Relaxed structures from a DFT study of these cases:
- the reaction Zn(NMe2)* + F* + HNMe2(g) → Zn(NMe2)2* + HF(g) at a top Zn atom (originally bonded to 4 F and 1 O) on fluorinated wurtzite ZnO(10-10), with 11.9 F per nm²
- the reaction Zn(NMe2)2* → Zn vacancy + Zn(NMe2)2(g) at a top Zn atom (originally bonded to 4 F and 1 O) on fluorinated wurtzite ZnO(10-10), with 11.9 F per nm²
- the reaction Zn* + 2 F* → Zn vacancy + ZnF2(g) at a top Zn atom (originally bonded to 4 F and 1 O) on fluorinated wurtzite ZnO(10-10), with 11.9 F per nm²
- the reaction Zn* + 2 F* + 2 HNMe2(g) → Zn vacancy + Zn(NMe2)2(g) + 2 HF(g) at a top Zn atom (originally bonded to 4 F and 1 O) on fluorinated wurtzite ZnO(10-10), with 11.9 F per nm²
- the reaction Zn(NMe2)* + F* + Ga(NMe2)3(g) → Zn(NMe2)2* + GaF(NMe2)2(g) at a top Zn atom (originally bonded to 4 F and 1 O) on fluorinated wurtzite ZnO(10-10), with 11.9 F per nm²
- the reaction Zn* + 2 F* + 2 Ga(NMe2)3(g) → Zn vacancy + Zn(NMe2)2(g) + 2 GaF(NMe2)2(g) at a top Zn atom (originally bonded to 4 F and 1 O) on fluorinated wurtzite ZnO(10-10), with 11.9 F per nm²
- a top Zn atom (originally bonded to 4 F and 1 O) carrying 1 NMe2 (the surface has 1 F fewer) on fluorinated wurtzite ZnO(10-10), with 11.9 F per nm²
- a top Zn atom (originally bonded to 4 F and 1 O) carrying 2 NMe2 (the surface has 2 F fewer) on fluorinated wurtzite ZnO(10-10), with 11.9 F per nm²

They can include metastable forms and reference structures, such as a clean host or a free molecule. Learned potentials proposed many of the starting structures, and made any amorphous part.

A slab (C4F30H12N2O48Zn64), relaxed in r2SCAN+rVV10 with the first 72 atoms held:
160
Lattice="12.232 0 0 -5.4269 10.9622 0 0 0 32.5" pbc="T T F"
F 7.604 2.604 6
F 3.189 5.344 6
F -1.225 8.085 6
F 6.592 10.825 6
F 5.708 0.108 6.566
F 1.293 2.848 6.566
F 9.11 5.589 6.566
F 4.696 8.329 6.566
Zn 0.763 1.065 7.164
Zn 8.58 3.806 7.164
Zn 4.166 6.546 7.164
Zn -0.249 9.287 7.164
Zn 6.806 1.475 7.353
Zn 2.391 4.216 7.353
Zn -2.023 6.957 7.353
Zn 5.794 9.697 7.353
O 2.419 0.333 7.753
O 10.237 3.073 7.753
O 5.822 5.814 7.753
O 1.407 8.554 7.753
F 8.484 0.379 7.923
F 4.069 3.119 7.923
F -0.345 5.86 7.923
F 7.472 8.6 7.923
O 11.643 0.29 8.563
Zn 10.093 1.431 8.645
O 7.228 3.031 8.563
Zn 5.678 4.171 8.645
O 2.813 5.771 8.563
Zn 1.264 6.912 8.645
O -1.601 8.512 8.563
Zn -3.151 9.652 8.645
Zn 3.641 1.34 8.679
Zn -0.774 4.081 8.679
Zn 7.043 6.822 8.679
Zn 2.629 9.562 8.679
F 5.519 0.695 8.988
F 1.105 3.436 8.988
F 8.922 6.176 8.988
F 4.507 8.917 8.988
Zn 12.2 0.006 10.413
Zn 7.785 2.747 10.413
Zn 3.371 5.487 10.413
Zn -1.044 8.228 10.413
O 9.46 1.704 10.505
O 5.045 4.444 10.505
O 0.63 7.185 10.505
O -3.784 9.925 10.505
O 3.331 1.725 10.573
O -1.083 4.466 10.573
O 6.734 7.206 10.573
O 2.319 9.947 10.573
Zn 6.114 0.017 10.766
Zn 1.699 2.757 10.766
Zn -2.716 5.498 10.766
Zn 5.102 8.238 10.766
Zn 9.171 0.023 11.44
Zn 10.832 2.724 11.447
Zn 4.756 2.763 11.44
Zn 0.342 5.504 11.44
Zn 6.417 5.465 11.447
Zn -4.073 8.244 11.44
Zn 2.002 8.205 11.447
Zn -2.412 10.946 11.447
O 0.27 1.677 11.48
O 6.446 1.766 11.519
O 8.087 4.417 11.48
O 2.031 4.507 11.519
O -2.384 7.247 11.519
O 3.673 7.158 11.48
O -0.742 9.898 11.48
O 5.433 9.988 11.519
O 2.487 0.297 13.346
O 8.664 0.381 13.309
O 10.296 3.028 13.328
O 4.249 3.128 13.307
Zn 8.618 4.059 13.34
O 5.88 5.783 13.339
O -0.173 5.853 13.323
Zn 4.192 6.812 13.348
O 7.664 8.618 13.311
Zn -0.208 9.542 13.349
Zn 0.806 1.341 13.35
Zn 6.989 1.403 13.374
Zn 2.574 4.155 13.37
Zn -1.835 6.895 13.371
O 1.466 8.491 13.356
Zn 5.987 9.641 13.369
Zn 7.316 6.864 14.037
Zn 2.898 9.59 14.047
Zn 3.923 1.377 14.054
Zn -0.52 4.111 14.086
O 5.556 0.334 14.216
O 1.142 3.098 14.213
O 8.951 5.824 14.186
O 4.55 8.568 14.196
O 11.685 0.34 14.329
O 7.26 3.072 14.328
O 2.841 5.817 14.336
Zn 10.003 1.369 14.411
Zn 5.588 4.111 14.406
O -1.551 8.547 14.354
Zn -3.226 9.588 14.422
Zn 1.147 6.824 14.465
F 3.332 2.05 15.839
F 6.752 7.525 15.836
F 2.325 10.254 15.831
F -1.221 4.554 15.882
Zn 1.454 2.772 16.109
Zn 9.241 5.439 16.068
Zn 4.872 8.221 16.084
Zn 0.457 10.913 16.109
Zn 0.111 0.096 16.178
Zn 7.893 2.804 16.183
O 5.019 4.403 16.247
Zn 3.473 5.557 16.181
Zn -0.884 8.231 16.2
O 9.463 1.693 16.255
O 0.611 7.04 16.33
O -3.785 9.884 16.274
F 6.275 1.742 16.883
F -2.544 7.2 16.875
F 5.327 9.971 16.883
O 0.245 1.745 17.032
F 1.956 4.47 17.006
O 7.999 4.473 17.033
O 3.686 7.208 17.047
O -0.747 9.899 17.062
Zn 4.599 2.842 17.441
Zn 9.124 0.165 17.484
Zn 8.031 8.313 17.452
Zn 10.831 2.609 17.559
Zn 6.342 5.205 17.612
Zn -2.412 10.642 17.618
Zn 2.052 7.942 17.683
Zn 0.294 5.642 17.825
F 3.538 1.453 18.268
F 6.939 6.954 18.276
F 2.625 9.766 18.267
N -0.819 4.189 18.645
H 9.582 5.282 18.693
F 9.945 1.3 18.803
F 5.348 4.016 18.808
F -3.31 9.381 18.814
N 1.145 6.945 19.114
H 0.949 3.132 19.194
H -0.602 8.149 19.197
C -1.959 4.789 19.376
H 2.855 5.758 19.518
C 0.059 3.554 19.662
H 9.712 4.015 19.912
C 0.191 7.785 19.856
C 2.171 6.432 20.037
H -1.611 5.522 20.113
H -0.473 2.744 20.174
H 0.689 8.661 20.289
H 0.364 4.284 20.419
H 2.763 7.251 20.464
H -0.271 7.225 20.677
H 1.716 5.888 20.872

A slab (C4F30H12N2O48Zn64), relaxed in r2SCAN+rVV10 with the first 72 atoms held:
160
Lattice="12.232 0 0 -5.4269 10.9622 0 0 0 32.5" pbc="T T F"
F 7.604 2.604 6
F 3.189 5.344 6
F -1.225 8.085 6
F 6.592 10.825 6
F 5.708 0.108 6.566
F 1.293 2.848 6.566
F 9.11 5.589 6.566
F 4.696 8.329 6.566
Zn 0.763 1.065 7.164
Zn 8.58 3.806 7.164
Zn 4.166 6.546 7.164
Zn -0.249 9.287 7.164
Zn 6.806 1.475 7.353
Zn 2.391 4.216 7.353
Zn -2.023 6.957 7.353
Zn 5.794 9.697 7.353
O 2.419 0.333 7.753
O 10.237 3.073 7.753
O 5.822 5.814 7.753
O 1.407 8.554 7.753
F 8.484 0.379 7.923
F 4.069 3.119 7.923
F -0.345 5.86 7.923
F 7.472 8.6 7.923
O 11.643 0.29 8.563
Zn 10.093 1.431 8.645
O 7.228 3.031 8.563
Zn 5.678 4.171 8.645
O 2.813 5.771 8.563
Zn 1.264 6.912 8.645
O -1.601 8.512 8.563
Zn -3.151 9.652 8.645
Zn 3.641 1.34 8.679
Zn -0.774 4.081 8.679
Zn 7.043 6.822 8.679
Zn 2.629 9.562 8.679
F 5.519 0.695 8.988
F 1.105 3.436 8.988
F 8.922 6.176 8.988
F 4.507 8.917 8.988
Zn 12.2 0.006 10.413
Zn 7.785 2.747 10.413
Zn 3.371 5.487 10.413
Zn -1.044 8.228 10.413
O 9.46 1.704 10.505
O 5.045 4.444 10.505
O 0.63 7.185 10.505
O -3.784 9.925 10.505
O 3.331 1.725 10.573
O -1.083 4.466 10.573
O 6.734 7.206 10.573
O 2.319 9.947 10.573
Zn 6.114 0.017 10.766
Zn 1.699 2.757 10.766
Zn -2.716 5.498 10.766
Zn 5.102 8.238 10.766
Zn 9.171 0.023 11.44
Zn 10.832 2.724 11.447
Zn 4.756 2.763 11.44
Zn 0.342 5.504 11.44
Zn 6.417 5.465 11.447
Zn -4.073 8.244 11.44
Zn 2.002 8.205 11.447
Zn -2.412 10.946 11.447
O 0.27 1.677 11.48
O 6.446 1.766 11.519
O 8.087 4.417 11.48
O 2.031 4.507 11.519
O -2.384 7.247 11.519
O 3.673 7.158 11.48
O -0.742 9.898 11.48
O 5.433 9.988 11.519
O 2.485 0.324 13.328
O 8.6 0.316 13.317
O 10.294 3.034 13.326
O 4.235 3.13 13.304
Zn 8.629 4.087 13.336
O -0.175 5.811 13.341
O 5.878 5.807 13.326
O 1.459 8.458 13.333
O 7.673 8.633 13.311
Zn 0.814 1.357 13.363
Zn 6.959 1.405 13.376
Zn 2.558 4.16 13.375
Zn 4.19 6.843 13.366
Zn -1.802 6.909 13.363
Zn -0.185 9.553 13.357
Zn 5.998 9.64 13.373
Zn 7.341 6.865 14.005
Zn 3.917 1.382 14.072
Zn 2.871 9.535 14.117
O 5.554 0.341 14.242
Zn 10.013 1.32 14.217
Zn -0.525 4.098 14.158
O 8.983 5.833 14.181
O 4.573 8.592 14.233
O 1.144 3.098 14.252
O 7.23 3.112 14.262
O -1.557 8.569 14.324
O 11.678 0.35 14.352
Zn 5.537 4.155 14.385
O 2.879 5.801 14.362
Zn -3.217 9.62 14.417
Zn 1.173 6.802 14.46
F 6.801 7.393 15.827
F 3.358 2.049 15.86
F 2.061 9.743 15.915
F 9.182 1.526 16.003
F -1.362 4.342 15.963
Zn 7.626 2.954 16.144
Zn 9.228 5.549 16.079
Zn 4.967 8.257 16.13
Zn 5.865 0.077 16.173
Zn 0.095 0.186 16.229
Zn 1.542 2.805 16.158
Zn 3.556 5.55 16.224
Zn -0.912 8.278 16.178
O -3.739 10.032 16.233
O 5.109 4.376 16.287
O 0.546 7.047 16.269
F -2.624 7.318 16.838
O 0.149 1.893 16.994
F 1.982 4.53 17.031
O 3.656 7.274 16.957
O 6.581 1.616 17.101
O 8.087 4.499 17.079
F 5.887 9.661 17.087
O -0.738 9.916 17.069
Zn 7.879 8.499 17.427
Zn 4.929 2.728 17.533
Zn 2.092 8.258 17.479
Zn 6.426 5.272 17.649
Zn -2.381 10.685 17.613
Zn -1.18 3.004 17.716
Zn 8.228 0.854 17.859
Zn 0.467 5.903 17.876
F 3.635 1.483 18.288
F 6.931 7.029 18.3
F 2.71 10.041 18.389
F 9.574 2.005 18.548
H -2.479 5.634 18.711
N -0.65 4.547 18.808
F -3.408 9.52 18.799
F 5.508 4.043 18.861
N 1.322 7.303 19.031
H -0.491 8.393 19.2
H 1.103 3.525 19.447
H 3.139 6.263 19.356
C -1.824 5.18 19.453
C 0.368 8.103 19.811
C 0.21 3.984 19.877
C 2.437 6.895 19.901
H 9.821 4.435 20.001
H -1.51 5.956 20.159
H 0.838 9.022 20.18
H 2.988 7.769 20.269
H -0.33 3.222 20.451
H 0.521 4.766 20.578
H 0.006 7.543 20.683
H 2.073 6.341 20.774

A slab (C4F30H12N2O48Zn64), relaxed in r2SCAN+rVV10 with the first 72 atoms held:
160
Lattice="12.232 0 0 -5.4269 10.9622 0 0 0 32.5" pbc="T T F"
F 7.604 2.604 6
F 3.189 5.344 6
F -1.225 8.085 6
F 6.592 10.825 6
F 5.708 0.108 6.566
F 1.293 2.848 6.566
F 9.11 5.589 6.566
F 4.696 8.329 6.566
Zn 0.763 1.065 7.164
Zn 8.58 3.806 7.164
Zn 4.166 6.546 7.164
Zn -0.249 9.287 7.164
Zn 6.806 1.475 7.353
Zn 2.391 4.216 7.353
Zn -2.023 6.957 7.353
Zn 5.794 9.697 7.353
O 2.419 0.333 7.753
O 10.237 3.073 7.753
O 5.822 5.814 7.753
O 1.407 8.554 7.753
F 8.484 0.379 7.923
F 4.069 3.119 7.923
F -0.345 5.86 7.923
F 7.472 8.6 7.923
O 11.643 0.29 8.563
Zn 10.093 1.431 8.645
O 7.228 3.031 8.563
Zn 5.678 4.171 8.645
O 2.813 5.771 8.563
Zn 1.264 6.912 8.645
O -1.601 8.512 8.563
Zn -3.151 9.652 8.645
Zn 3.641 1.34 8.679
Zn -0.774 4.081 8.679
Zn 7.043 6.822 8.679
Zn 2.629 9.562 8.679
F 5.519 0.695 8.988
F 1.105 3.436 8.988
F 8.922 6.176 8.988
F 4.507 8.917 8.988
Zn 12.2 0.006 10.413
Zn 7.785 2.747 10.413
Zn 3.371 5.487 10.413
Zn -1.044 8.228 10.413
O 9.46 1.704 10.505
O 5.045 4.444 10.505
O 0.63 7.185 10.505
O -3.784 9.925 10.505
O 3.331 1.725 10.573
O -1.083 4.466 10.573
O 6.734 7.206 10.573
O 2.319 9.947 10.573
Zn 6.114 0.017 10.766
Zn 1.699 2.757 10.766
Zn -2.716 5.498 10.766
Zn 5.102 8.238 10.766
Zn 9.171 0.023 11.44
Zn 10.832 2.724 11.447
Zn 4.756 2.763 11.44
Zn 0.342 5.504 11.44
Zn 6.417 5.465 11.447
Zn -4.073 8.244 11.44
Zn 2.002 8.205 11.447
Zn -2.412 10.946 11.447
O 0.27 1.677 11.48
O 6.446 1.766 11.519
O 8.087 4.417 11.48
O 2.031 4.507 11.519
O -2.384 7.247 11.519
O 3.673 7.158 11.48
O -0.742 9.898 11.48
O 5.433 9.988 11.519
O 2.474 0.305 13.323
O 8.605 0.363 13.329
O 10.301 3.011 13.312
O 4.232 3.141 13.316
Zn 8.639 4.059 13.34
O -0.164 5.828 13.323
O 5.859 5.801 13.327
O 1.482 8.461 13.322
O 7.666 8.613 13.33
Zn -0.172 9.525 13.343
Zn 0.804 1.349 13.354
Zn 6.963 1.432 13.381
Zn 2.549 4.176 13.374
Zn -1.809 6.899 13.361
Zn 4.182 6.868 13.377
Zn 5.984 9.629 13.377
Zn 3.915 1.364 14.004
Zn 7.331 6.853 14.024
Zn -0.537 4.099 14.107
O 5.545 0.337 14.203
O 1.142 3.096 14.235
O 8.976 5.822 14.179
O 4.544 8.603 14.227
Zn 2.857 9.598 14.163
O 11.708 0.332 14.35
Zn 10.017 1.285 14.33
O 7.211 3.131 14.296
O -1.541 8.554 14.333
Zn 5.539 4.165 14.372
O 2.876 5.805 14.378
Zn -3.206 9.602 14.421
Zn 1.154 6.827 14.46
F 3.374 2.062 15.819
F 6.572 7.207 15.825
F 1.787 9.476 15.843
F 9.624 2.41 15.937
F -1.131 4.639 15.929
Zn 1.478 2.799 16.129
Zn 9.341 5.53 16.068
F 4.013 10.741 16.064
Zn 0.416 10.941 16.115
Zn 0.079 0.126 16.225
Zn 7.693 2.987 16.192
Zn 3.497 5.606 16.233
Zn -0.915 8.253 16.198
Zn 4.747 8.574 16.179
O -3.71 10.018 16.239
O 0.521 6.986 16.292
O 5.093 4.385 16.396
F -2.648 7.328 16.862
O 6.672 1.536 16.95
O 0.189 1.818 17.024
F 1.994 4.489 17.021
O 8.031 4.62 17.028
O 3.683 7.296 17.015
Zn 4.944 2.559 17.136
O -0.773 9.902 17.08
Zn 6.449 5.652 17.167
F 6.069 9.535 17.23
Zn 1.971 8.052 17.518
Zn 7.922 8.562 17.517
Zn 8.334 0.491 17.578
Zn -1.33 2.822 17.577
Zn -2.378 10.718 17.617
Zn 0.321 5.721 17.822
F 3.775 1.527 18.247
F 7.005 7.069 18.345
F 9.492 1.721 18.445
F 2.42 9.834 18.384
N -0.789 4.331 18.726
H -2.607 5.444 18.715
F -3.396 9.64 18.867
N 1.189 7.057 19.051
H -0.594 8.197 19.199
H 0.95 3.249 19.297
C -1.936 4.956 19.421
H 2.965 5.963 19.385
C 0.076 3.712 19.758
C 0.247 7.878 19.822
C 2.278 6.615 19.929
H 9.714 4.2 19.958
H -1.592 5.7 20.148
H 0.734 8.784 20.202
H -0.47 2.939 20.312
H 2.855 7.47 20.305
H 0.412 4.463 20.482
H -0.15 7.325 20.684
H 1.895 6.067 20.799
